Relaxed surfaces of AgCuHgSnTe4 (I-4)

Miller indices refer to the conventional cell with roughly a = 6.5 Å, c = 12.6 Å. A slab's termination, or an adsorbate's site, needn't be the most stable one. Unless it was free, the lattice is the bulk crystal's, which may come from another functional.

A (001) slab (4 Ag, 4 Cu, 4 Hg, 4 Sn and 16 Te atoms), relaxed in r2SCAN+rVV10 with the first 20 atoms held:
32
Lattice="6.3666 0 0 0 12.7332 0 0 0 26.8113" pbc="T T F"
Hg 3.183 0 10.303
Sn 0 3.183 10.303
Hg 3.183 6.367 10.303
Sn 0 9.55 10.303
Te 1.484 1.526 11.999
Te 4.883 4.841 11.999
Te 1.484 7.893 11.999
Te 4.883 11.207 11.999
Cu 0 0 13.406
Ag 3.183 3.183 13.406
Cu 0 6.367 13.406
Ag 3.183 9.55 13.406
Te 4.841 1.484 14.812
Te 1.526 4.883 14.812
Te 4.841 7.851 14.812
Te 1.526 11.249 14.812
Sn 3.183 0 16.508
Hg 0 3.183 16.508
Sn 3.183 6.367 16.508
Hg 0 9.55 16.508
Ag 6.223 0.144 8.2
Cu 3.353 9.308 8.337
Te 1.672 11.017 8.548
Te 4.45 1.984 8.623
Te 1.567 4.689 8.647
Te 5.12 7.726 8.574
Te 2.033 1.909 18.19
Te 4.703 4.805 18.164
Te 1.349 7.656 18.234
Te 4.655 11.082 18.269
Cu 2.959 9.393 18.497
Ag 0.138 0.185 18.589

A (001) slab (4 Ag, 4 Cu, 4 Hg, 4 Sn and 16 Te atoms), relaxed in r2SCAN+rVV10 with the first 22 atoms held:
32
Lattice="6.3666 0 0 0 12.7332 0 0 0 26.8113" pbc="T T F"
Ag 6.223 0.144 6.95
Cu 3.353 9.308 7.087
Te 5.12 7.726 7.324
Te 1.672 11.017 7.298
Te 4.45 1.984 7.373
Te 1.567 4.689 7.397
Hg 3.183 0 9.053
Sn 0 3.183 9.053
Hg 3.183 6.367 9.053
Sn 0 9.55 9.053
Te 1.484 1.526 10.749
Te 4.883 4.841 10.749
Te 1.484 7.893 10.749
Te 4.883 11.207 10.749
Cu 0 0 12.156
Ag 3.183 3.183 12.156
Cu 0 6.367 12.156
Ag 3.183 9.55 12.156
Te 4.841 1.484 13.562
Te 1.526 4.883 13.562
Te 4.841 7.851 13.562
Te 1.526 11.249 13.562
Sn 3.12 0.094 15.23
Hg 0.25 9.329 15.199
Hg 6.27 3.31 15.34
Sn 3.248 6.27 15.293
Te 4.678 11.046 16.774
Te 1.957 1.921 16.968
Te 4.699 4.805 17.064
Te 1.442 7.58 17.059
Cu 2.984 9.398 17.209
Ag 0.057 0.186 17.323

A (001) slab with O added as an adsorbate (4 Ag, 4 Cu, 4 Hg, 1 O, 4 Sn and 16 Te atoms), relaxed in r2SCAN+rVV10 with the first 22 atoms held:
33
Lattice="6.3666 0 0 0 12.7332 0 0 0 26.8113" pbc="T T F"
Ag 6.223 0.144 6.95
Cu 3.353 9.308 7.087
Te 5.12 7.726 7.324
Te 1.672 11.017 7.298
Te 4.45 1.984 7.373
Te 1.567 4.689 7.397
Hg 3.183 0 9.053
Sn 0 3.183 9.053
Hg 3.183 6.367 9.053
Sn 0 9.55 9.053
Te 1.484 1.526 10.749
Te 4.883 4.841 10.749
Te 1.484 7.893 10.749
Te 4.883 11.207 10.749
Cu 0 0 12.156
Ag 3.183 3.183 12.156
Cu 0 6.367 12.156
Ag 3.183 9.55 12.156
Te 4.841 1.484 13.562
Te 1.526 4.883 13.562
Te 4.841 7.851 13.562
Te 1.526 11.249 13.562
O 3.638 7.602 15.168
Hg 0.306 9.171 15.194
Sn 3.161 0.073 15.287
Hg 6.265 3.271 15.32
Sn 2.756 5.882 15.839
Ag 0.253 11.882 16.187
Cu 2.933 9.022 16.428
Te 1.483 1.495 16.941
Te 4.245 10.99 17.098
Te 4.544 4.404 17.208
Te 1.14 7.558 17.372

A (001) slab with O added as an adsorbate (4 Ag, 4 Cu, 4 Hg, 1 O, 4 Sn and 16 Te atoms), relaxed in r2SCAN+rVV10 with the first 22 atoms held:
33
Lattice="6.3666 0 0 0 12.7332 0 0 0 26.8113" pbc="T T F"
Ag 0.138 0.185 6.972
Cu 2.959 9.393 7.064
Te 1.349 7.656 7.327
Te 4.655 11.082 7.293
Te 2.033 1.909 7.372
Te 4.703 4.805 7.397
Sn 3.183 0 9.053
Hg 0 3.183 9.053
Sn 3.183 6.367 9.053
Hg 0 9.55 9.053
Te 4.841 1.484 10.749
Te 1.526 4.883 10.749
Te 4.841 7.851 10.749
Te 1.526 11.249 10.749
Cu 0 0 12.156
Ag 3.183 3.183 12.156
Cu 0 6.367 12.156
Ag 3.183 9.55 12.156
Te 1.484 1.526 13.562
Te 4.883 4.841 13.562
Te 1.484 7.893 13.562
Te 4.883 11.207 13.562
Hg 3.557 0.373 15.105
O 5.145 10.09 15.239
Sn 0.103 3.344 15.298
Hg 3.17 6.316 15.353
Sn 0.358 8.953 15.856
Ag 0.816 0.085 16.029
Cu 3.762 9.422 16.561
Te 5.08 1.628 17.012
Te 1.811 4.533 17.01
Te 5.005 7.407 17.328
Te 1.851 10.714 17.36

A (001) slab with S added as an adsorbate (4 Ag, 4 Cu, 4 Hg, 1 S, 4 Sn and 16 Te atoms), relaxed in r2SCAN+rVV10 with the first 22 atoms held:
33
Lattice="6.3666 0 0 0 12.7332 0 0 0 26.8113" pbc="T T F"
Ag 0.138 0.185 6.972
Cu 2.959 9.393 7.064
Te 1.349 7.656 7.327
Te 4.655 11.082 7.293
Te 2.033 1.909 7.372
Te 4.703 4.805 7.397
Sn 3.183 0 9.053
Hg 0 3.183 9.053
Sn 3.183 6.367 9.053
Hg 0 9.55 9.053
Te 4.841 1.484 10.749
Te 1.526 4.883 10.749
Te 4.841 7.851 10.749
Te 1.526 11.249 10.749
Cu 0 0 12.156
Ag 3.183 3.183 12.156
Cu 0 6.367 12.156
Ag 3.183 9.55 12.156
Te 1.484 1.526 13.562
Te 4.883 4.841 13.562
Te 1.484 7.893 13.562
Te 4.883 11.207 13.562
Hg 3.532 0.461 15.092
Sn 6.189 9.349 15.244
Sn 0.106 3.279 15.314
Hg 2.996 6.108 15.254
Te 4.589 7.872 16.948
Te 4.743 2.018 17.065
Te 1.501 4.756 17.093
Cu 3.522 10.055 17.22
S 2.65 12 17.492
Ag 5.276 12.093 17.471
Te 0.863 10.256 17.727

A (001) slab with S added as an adsorbate (4 Ag, 4 Cu, 4 Hg, 1 S, 4 Sn and 16 Te atoms), relaxed in r2SCAN+rVV10 with the first 22 atoms held:
33
Lattice="6.3666 0 0 0 12.7332 0 0 0 26.8113" pbc="T T F"
Ag 6.223 0.144 6.95
Cu 3.353 9.308 7.087
Te 5.12 7.726 7.324
Te 1.672 11.017 7.298
Te 4.45 1.984 7.373
Te 1.567 4.689 7.397
Hg 3.183 0 9.053
Sn 0 3.183 9.053
Hg 3.183 6.367 9.053
Sn 0 9.55 9.053
Te 1.484 1.526 10.749
Te 4.883 4.841 10.749
Te 1.484 7.893 10.749
Te 4.883 11.207 10.749
Cu 0 0 12.156
Ag 3.183 3.183 12.156
Cu 0 6.367 12.156
Ag 3.183 9.55 12.156
Te 4.841 1.484 13.562
Te 1.526 4.883 13.562
Te 4.841 7.851 13.562
Te 1.526 11.249 13.562
Hg 0.552 9.11 15.048
Sn 3.153 0.126 15.256
Sn 3.333 6.178 15.28
Hg 6.361 3.236 15.357
Te 4.628 10.956 16.822
Te 1.702 1.637 17.001
Te 4.658 4.625 17.046
Te 1.44 7.392 17.007
Ag 0.834 11.757 17.507
Cu 2.433 9.452 17.778
S 3.115 11.206 18.742

A (001) slab with S added as an adsorbate (4 Ag, 4 Cu, 4 Hg, 1 S, 4 Sn and 16 Te atoms), relaxed in r2SCAN+rVV10 with the first 22 atoms held:
33
Lattice="6.3666 0 0 0 12.7332 0 0 0 26.8113" pbc="T T F"
Ag 6.223 0.144 6.95
Cu 3.353 9.308 7.087
Te 5.12 7.726 7.324
Te 1.672 11.017 7.298
Te 4.45 1.984 7.373
Te 1.567 4.689 7.397
Hg 3.183 0 9.053
Sn 0 3.183 9.053
Hg 3.183 6.367 9.053
Sn 0 9.55 9.053
Te 1.484 1.526 10.749
Te 4.883 4.841 10.749
Te 1.484 7.893 10.749
Te 4.883 11.207 10.749
Cu 0 0 12.156
Ag 3.183 3.183 12.156
Cu 0 6.367 12.156
Ag 3.183 9.55 12.156
Te 4.841 1.484 13.562
Te 1.526 4.883 13.562
Te 4.841 7.851 13.562
Te 1.526 11.249 13.562
Sn 3.121 6.388 15.225
Hg 6.32 3.225 15.329
Hg 0.256 9.415 15.283
Sn 3.238 12.687 15.273
Te 2.086 1.934 16.888
Cu 4.715 8.52 16.88
Ag 0.215 0.108 17.008
Te 4.507 4.725 17.025
Te 2.187 8.243 17.025
Te 4.64 11.102 17.164
S 5.864 6.694 17.414

A (001) slab (4 Ag, 4 Cu, 4 Hg, 4 Sn and 16 Te atoms), relaxed in r2SCAN+rVV10 with the first 22 atoms held:
32
Lattice="6.3666 0 0 0 12.7332 0 0 0 26.8113" pbc="T T F"
Ag 0.138 0.185 6.972
Cu 2.959 9.393 7.064
Te 1.349 7.656 7.327
Te 4.655 11.082 7.293
Te 2.033 1.909 7.372
Te 4.703 4.805 7.397
Sn 3.183 0 9.053
Hg 0 3.183 9.053
Sn 3.183 6.367 9.053
Hg 0 9.55 9.053
Te 4.841 1.484 10.749
Te 1.526 4.883 10.749
Te 4.841 7.851 10.749
Te 1.526 11.249 10.749
Cu 0 0 12.156
Ag 3.183 3.183 12.156
Cu 0 6.367 12.156
Ag 3.183 9.55 12.156
Te 1.484 1.526 13.562
Te 4.883 4.841 13.562
Te 1.484 7.893 13.562
Te 4.883 11.207 13.562
Sn 0.059 3.305 15.29
Hg 3.126 6.241 15.348
Sn 0.025 9.486 15.259
Hg 3.209 0.267 15.376
Cu 3.676 10.424 15.761
Ag 0.079 0.201 16.933
Te 4.561 8.237 16.859
Te 4.602 2.063 17.032
Te 1.528 4.745 17.053
Te 1.606 10.818 17.162

A (001) slab (4 Ag, 4 Cu, 4 Hg, 4 Sn and 16 Te atoms), relaxed in r2SCAN+rVV10 with the first 22 atoms held:
32
Lattice="6.3666 0 0 0 12.7332 0 0 0 26.8113" pbc="T T F"
Ag 6.223 0.144 6.95
Cu 3.353 9.308 7.087
Te 5.12 7.726 7.324
Te 1.672 11.017 7.298
Te 4.45 1.984 7.373
Te 1.567 4.689 7.397
Hg 3.183 0 9.053
Sn 0 3.183 9.053
Hg 3.183 6.367 9.053
Sn 0 9.55 9.053
Te 1.484 1.526 10.749
Te 4.883 4.841 10.749
Te 1.484 7.893 10.749
Te 4.883 11.207 10.749
Cu 0 0 12.156
Ag 3.183 3.183 12.156
Cu 0 6.367 12.156
Ag 3.183 9.55 12.156
Te 4.841 1.484 13.562
Te 1.526 4.883 13.562
Te 4.841 7.851 13.562
Te 1.526 11.249 13.562
Sn 3.165 0.058 15.27
Sn 3.286 6.173 15.282
Hg 0.304 9.408 15.313
Hg 6.304 3.232 15.351
Cu 4.098 8.994 15.798
Te 1.925 1.868 16.942
Ag 0.139 12.669 16.909
Te 2.005 7.97 16.979
Te 4.818 4.831 17.058
Te 4.407 11.111 17.138

A (001) slab with O added as an adsorbate (4 Ag, 4 Cu, 4 Hg, 1 O, 4 Sn and 16 Te atoms), relaxed in HSE06+D4 with the first 22 atoms held:
33
Lattice="6.3666 0 0 0 12.7332 0 0 0 26.8113" pbc="T T F"
Ag 0.138 0.185 6.972
Cu 2.959 9.393 7.064
Te 1.349 7.656 7.327
Te 4.655 11.082 7.293
Te 2.033 1.909 7.372
Te 4.703 4.805 7.397
Sn 3.183 0 9.053
Hg 0 3.183 9.053
Sn 3.183 6.367 9.053
Hg 0 9.55 9.053
Te 4.841 1.484 10.749
Te 1.526 4.883 10.749
Te 4.841 7.851 10.749
Te 1.526 11.249 10.749
Cu 0 0 12.156
Ag 3.183 3.183 12.156
Cu 0 6.367 12.156
Ag 3.183 9.55 12.156
Te 1.484 1.526 13.562
Te 4.883 4.841 13.562
Te 1.484 7.893 13.562
Te 4.883 11.207 13.562
Hg 3.598 0.44 15.02
O 5.255 10.209 15.222
Sn 0.116 3.364 15.252
Hg 3.177 6.316 15.307
Sn 0.384 8.975 15.823
Ag 0.816 0.124 16.098
Cu 3.809 9.474 16.566
Te 5.06 1.692 16.946
Te 1.814 4.547 16.951
Te 5.039 7.397 17.228
Te 1.843 10.709 17.338

A (001) slab (4 Ag, 4 Cu, 4 Hg, 4 Sn and 16 Te atoms), relaxed in HSE06+D4 with the first 22 atoms held:
32
Lattice="6.3666 0 0 0 12.7332 0 0 0 26.8113" pbc="T T F"
Ag 0.138 0.185 6.972
Cu 2.959 9.393 7.064
Te 1.349 7.656 7.327
Te 4.655 11.082 7.293
Te 2.033 1.909 7.372
Te 4.703 4.805 7.397
Sn 3.183 0 9.053
Hg 0 3.183 9.053
Sn 3.183 6.367 9.053
Hg 0 9.55 9.053
Te 4.841 1.484 10.749
Te 1.526 4.883 10.749
Te 4.841 7.851 10.749
Te 1.526 11.249 10.749
Cu 0 0 12.156
Ag 3.183 3.183 12.156
Cu 0 6.367 12.156
Ag 3.183 9.55 12.156
Te 1.484 1.526 13.562
Te 4.883 4.841 13.562
Te 1.484 7.893 13.562
Te 4.883 11.207 13.562
Sn 0.055 3.297 15.238
Sn 0.007 9.47 15.215
Hg 3.221 0.242 15.326
Hg 3.133 6.222 15.327
Cu 3.57 10.291 15.632
Te 4.579 8.199 16.809
Ag 0.049 0.211 16.893
Te 4.576 2.069 16.94
Te 1.52 4.725 16.992
Te 1.575 10.834 17.073

A (001) slab with S added as an adsorbate (4 Ag, 4 Cu, 4 Hg, 1 S, 4 Sn and 16 Te atoms), relaxed in HSE06+D4 with the first 22 atoms held:
33
Lattice="6.3666 0 0 0 12.7332 0 0 0 26.8113" pbc="T T F"
Ag 0.138 0.185 6.972
Cu 2.959 9.393 7.064
Te 1.349 7.656 7.327
Te 4.655 11.082 7.293
Te 2.033 1.909 7.372
Te 4.703 4.805 7.397
Sn 3.183 0 9.053
Hg 0 3.183 9.053
Sn 3.183 6.367 9.053
Hg 0 9.55 9.053
Te 4.841 1.484 10.749
Te 1.526 4.883 10.749
Te 4.841 7.851 10.749
Te 1.526 11.249 10.749
Cu 0 0 12.156
Ag 3.183 3.183 12.156
Cu 0 6.367 12.156
Ag 3.183 9.55 12.156
Te 1.484 1.526 13.562
Te 4.883 4.841 13.562
Te 1.484 7.893 13.562
Te 4.883 11.207 13.562
Hg 3.454 0.378 15.094
Hg 3.011 6.136 15.247
Sn 6.205 9.358 15.176
Sn 0.091 3.277 15.26
Te 4.754 7.781 16.887
Te 4.647 2.09 16.961
Te 1.512 4.723 17.028
Cu 3.821 10.022 17.188
S 2.732 11.869 17.416
Ag 5.533 12.349 17.429
Te 0.863 10.305 17.621
